Relaxed structures from a DFT study of a free-standing (111) film of 5 cation layers cut from cubic (fluorite, Fm-3m) CeO2; with 5 H2O taken up on each face per 51 Å² cell

They can include metastable forms, forms that only their symmetry keeps from distorting, and reference structures, such as a clean host or a free molecule. Many lattices were held, and may come from another functional. Learned potentials proposed many of the starting structures, and made any amorphous part.

A film (20 Ce, 20 H and 50 O atoms), relaxed in r2SCAN+rVV10:
90
Lattice="7.6747 0 0 3.8374 6.6465 0 0 0 33.7" pbc="T T F"
H 1.03 0.583 6.988
O 0.209 0.11 7.188
H 7.862 4.529 7.444
H 6.101 0.63 7.461
H 3.607 4.95 7.461
H 3.51 1.128 7.912
H 2.743 2.455 7.912
O 5.314 0.641 8.037
O 2.608 1.492 8.005
O 3.223 4.263 8.038
H 9.89 4.448 8.054
H 8.809 6.322 8.055
H 0.204 0.106 8.19
O 8.375 4.823 8.201
H 5.652 3.248 8.522
O 5.792 3.331 9.471
O 0.076 0.032 9.811
O 3.803 0.016 10.132
O 1.926 3.266 10.13
Ce 1.937 1.106 10.6
Ce 5.769 1.061 10.602
Ce 3.815 4.446 10.601
Ce 7.746 4.46 10.558
O 7.538 2.242 11.375
O 4.02 2.309 11.382
O 5.721 5.387 11.374
O 9.669 5.568 11.36
O 1.943 1.107 12.857
O 7.729 4.45 12.921
O 5.762 1.064 12.97
O 3.815 4.438 12.973
Ce 3.864 2.218 13.713
Ce 7.68 2.217 13.704
Ce 5.772 5.522 13.707
Ce 9.609 5.533 13.737
O 0.046 0.017 14.502
O 3.823 0.001 14.511
O 1.921 3.286 14.509
O 5.785 3.321 14.475
O 3.867 2.223 16.063
O 7.677 2.216 16.079
O 5.766 5.514 16.067
O 9.616 5.531 16.057
Ce 0.02 0 16.85
Ce 1.931 3.311 16.85
Ce 7.687 6.642 16.845
Ce 5.776 3.315 16.855
O 1.947 1.093 17.62
O 5.76 1.087 17.633
O 3.848 4.429 17.643
O 7.696 4.444 17.637
O 0.02 0.031 19.198
O 3.85 0.007 19.225
O 1.914 3.289 19.19
O 5.793 3.294 19.188
Ce 1.945 1.096 19.995
Ce 5.762 1.095 19.992
Ce 3.853 4.424 19.962
Ce 7.691 4.437 19.986
O 5.743 5.504 20.73
O 9.639 5.505 20.726
O 7.69 2.219 20.842
O 3.854 2.254 20.778
O 2.037 0.984 22.325
O 5.67 0.983 22.325
O 3.853 4.493 22.34
O 7.692 4.618 22.317
Ce 7.691 2.211 23.099
Ce 3.854 2.273 23.141
Ce 5.736 5.508 23.098
Ce 9.645 5.509 23.099
O 5.814 3.283 23.568
O 9.568 3.282 23.569
O 7.691 0.063 23.889
O 3.853 0.017 24.228
H 7.69 6.5 25.177
H 7.691 0.211 25.51
O 3.854 2.998 25.499
H 2.772 4.123 25.645
H 4.935 4.123 25.646
O 7.69 2.985 25.693
O 5.599 4.902 25.662
O 9.783 4.902 25.662
H 6.924 3.585 25.787
H 8.457 3.584 25.786
H 5.197 5.579 26.239
H 10.185 5.579 26.239
H 3.851 2.406 26.255
O 7.691 0.218 26.512
H 7.691 1.165 26.712

A film (20 Ce, 20 H and 50 O atoms), relaxed in r2SCAN+rVV10:
90
Lattice="7.6747 0 0 3.8374 6.6465 0 0 0 33.6" pbc="T T F"
H 1.76 1.997 6.98
O 1.843 2.956 7.092
H 6.11 0.754 7.184
H 8.229 4.169 7.371
H 3.489 4.285 7.465
H 8.439 5.64 7.841
H 6.443 6.343 7.798
O 1.797 0.213 7.944
O 5.908 0.185 7.932
O 7.799 4.892 7.881
H 4.919 6.164 7.918
H 10.486 6.105 7.964
H 1.931 3.041 8.081
O 3.778 4.943 8.111
H 5.661 3.512 8.486
O 5.789 3.234 9.401
O 1.913 3.224 9.731
O 3.843 0.033 9.928
O 7.682 0.057 10.073
Ce 5.753 1.041 10.525
Ce 1.929 1.078 10.498
Ce 3.797 4.441 10.469
Ce 7.714 4.44 10.499
O 3.93 2.299 11.289
O 7.571 2.337 11.31
O 5.775 5.367 11.251
O 9.581 5.453 11.274
O 1.92 1.082 12.763
O 5.754 1.051 12.832
O 3.821 4.452 12.874
O 7.695 4.46 12.883
Ce 3.844 2.216 13.617
Ce 7.669 2.216 13.616
Ce 5.755 5.519 13.616
Ce 9.597 5.523 13.646
O 0.019 0.02 14.419
O 3.82 0.02 14.421
O 1.918 3.279 14.404
O 5.759 3.298 14.385
O 3.845 2.226 15.979
O 7.669 2.221 15.989
O 5.754 5.511 15.966
O 9.598 5.52 15.965
Ce 1.917 3.309 16.761
Ce 5.759 3.313 16.762
Ce 3.841 6.645 16.758
Ce 7.673 6.642 16.751
O 1.93 1.087 17.529
O 5.747 1.085 17.536
O 7.678 4.444 17.548
O 3.836 4.432 17.552
O 3.836 0.009 19.133
O 7.678 0.031 19.107
O 1.9 3.289 19.097
O 5.777 3.291 19.096
Ce 1.93 1.096 19.903
Ce 5.747 1.095 19.901
Ce 3.838 4.424 19.871
Ce 7.676 4.438 19.893
O 5.729 5.504 20.637
O 9.623 5.504 20.634
O 7.676 2.22 20.749
O 3.839 2.255 20.688
O 2.022 0.984 22.233
O 5.656 0.984 22.233
O 3.838 4.494 22.247
O 7.676 4.619 22.225
Ce 7.676 2.212 23.007
Ce 3.839 2.274 23.049
Ce 5.721 5.509 23.007
Ce 9.63 5.509 23.006
O 5.799 3.283 23.476
O 9.553 3.283 23.476
O 7.676 0.064 23.797
O 3.839 0.017 24.135
H 7.677 6.502 25.085
H 7.677 0.213 25.419
O 3.839 3 25.408
O 7.676 2.987 25.601
H 2.758 4.125 25.553
H 4.92 4.124 25.554
O 5.584 4.904 25.571
O 9.768 4.905 25.57
H 6.91 3.586 25.695
H 8.443 3.587 25.694
H 5.182 5.58 26.148
H 10.171 5.581 26.147
H 3.836 2.409 26.165
O 7.677 0.219 26.421
H 7.677 1.166 26.62

A film (20 Ce, 20 H and 50 O atoms), relaxed in r2SCAN+rVV10:
90
Lattice="7.6747 0 0 3.8374 6.6465 0 0 0 33.6" pbc="T T F"
H 5.605 2.011 7.023
O 5.689 2.97 7.138
H 2.273 0.77 7.228
H 4.398 4.181 7.416
H 7.325 4.301 7.507
H 10.284 6.357 7.841
O 3.967 4.903 7.927
H 4.606 5.652 7.886
O 2.073 0.202 7.977
O 5.637 0.226 7.984
H 6.65 6.12 8.008
H 8.759 6.176 7.958
H 5.774 3.053 8.127
O 7.615 4.959 8.153
H 9.497 3.525 8.529
O 1.95 3.248 9.445
O 5.752 3.236 9.776
O 7.679 0.043 9.971
O 3.846 0.068 10.117
Ce 5.765 1.089 10.541
Ce 3.876 4.451 10.542
Ce 7.634 4.454 10.513
Ce 1.915 1.054 10.568
O 7.768 2.309 11.332
O 9.613 5.378 11.296
O 5.742 5.466 11.317
O 3.732 2.348 11.353
O 5.757 1.094 12.806
O 1.917 1.062 12.876
O 3.858 4.469 12.928
O 7.657 4.462 12.914
Ce 3.831 2.227 13.661
Ce 7.681 2.227 13.658
Ce 5.759 5.534 13.689
Ce 9.593 5.529 13.659
O 1.916 3.309 14.428
O 5.761 3.29 14.448
O 3.856 0.026 14.462
O 7.656 0.033 14.463
O 3.83 2.235 16.023
O 7.683 2.233 16.03
O 5.755 5.531 16.007
O 9.596 5.521 16.008
Ce 3.841 0.005 16.795
Ce 7.672 0.009 16.795
Ce 5.76 3.32 16.805
Ce 9.591 3.324 16.805
O 1.926 1.094 17.578
O 5.749 1.096 17.57
O 3.84 4.444 17.593
O 7.673 4.454 17.593
O 5.775 3.296 19.137
O 9.575 3.302 19.139
O 3.841 0.02 19.173
O 7.671 0.039 19.153
Ce 1.925 1.101 19.939
Ce 5.751 1.102 19.943
Ce 3.835 4.441 19.912
Ce 7.676 4.445 19.942
O 3.839 2.266 20.724
O 5.736 5.506 20.672
O 9.611 5.513 20.686
O 7.674 2.235 20.795
O 2.024 0.98 22.247
O 5.663 1.019 22.269
O 3.852 4.509 22.283
O 7.655 4.597 22.305
Ce 3.841 2.274 23.032
Ce 7.665 2.239 23.06
Ce 5.717 5.524 23.058
Ce 9.634 5.521 23.087
O 1.911 3.26 23.483
O 5.752 3.284 23.63
O 7.679 0.092 23.824
O 3.805 0.08 24.155
H 7.771 6.449 25.071
O 9.651 5.016 25.446
H 7.655 0.274 25.472
O 3.684 3.128 25.624
O 7.795 3.101 25.614
H 8.51 3.797 25.641
H 2.943 3.855 25.593
H 4.989 4.322 25.713
O 5.628 5.072 25.673
H 6.985 3.617 25.759
H 9.941 5.674 26.093
H 5.195 5.792 26.183
H 3.484 2.561 26.374
O 7.74 0.356 26.462
H 7.824 1.315 26.577
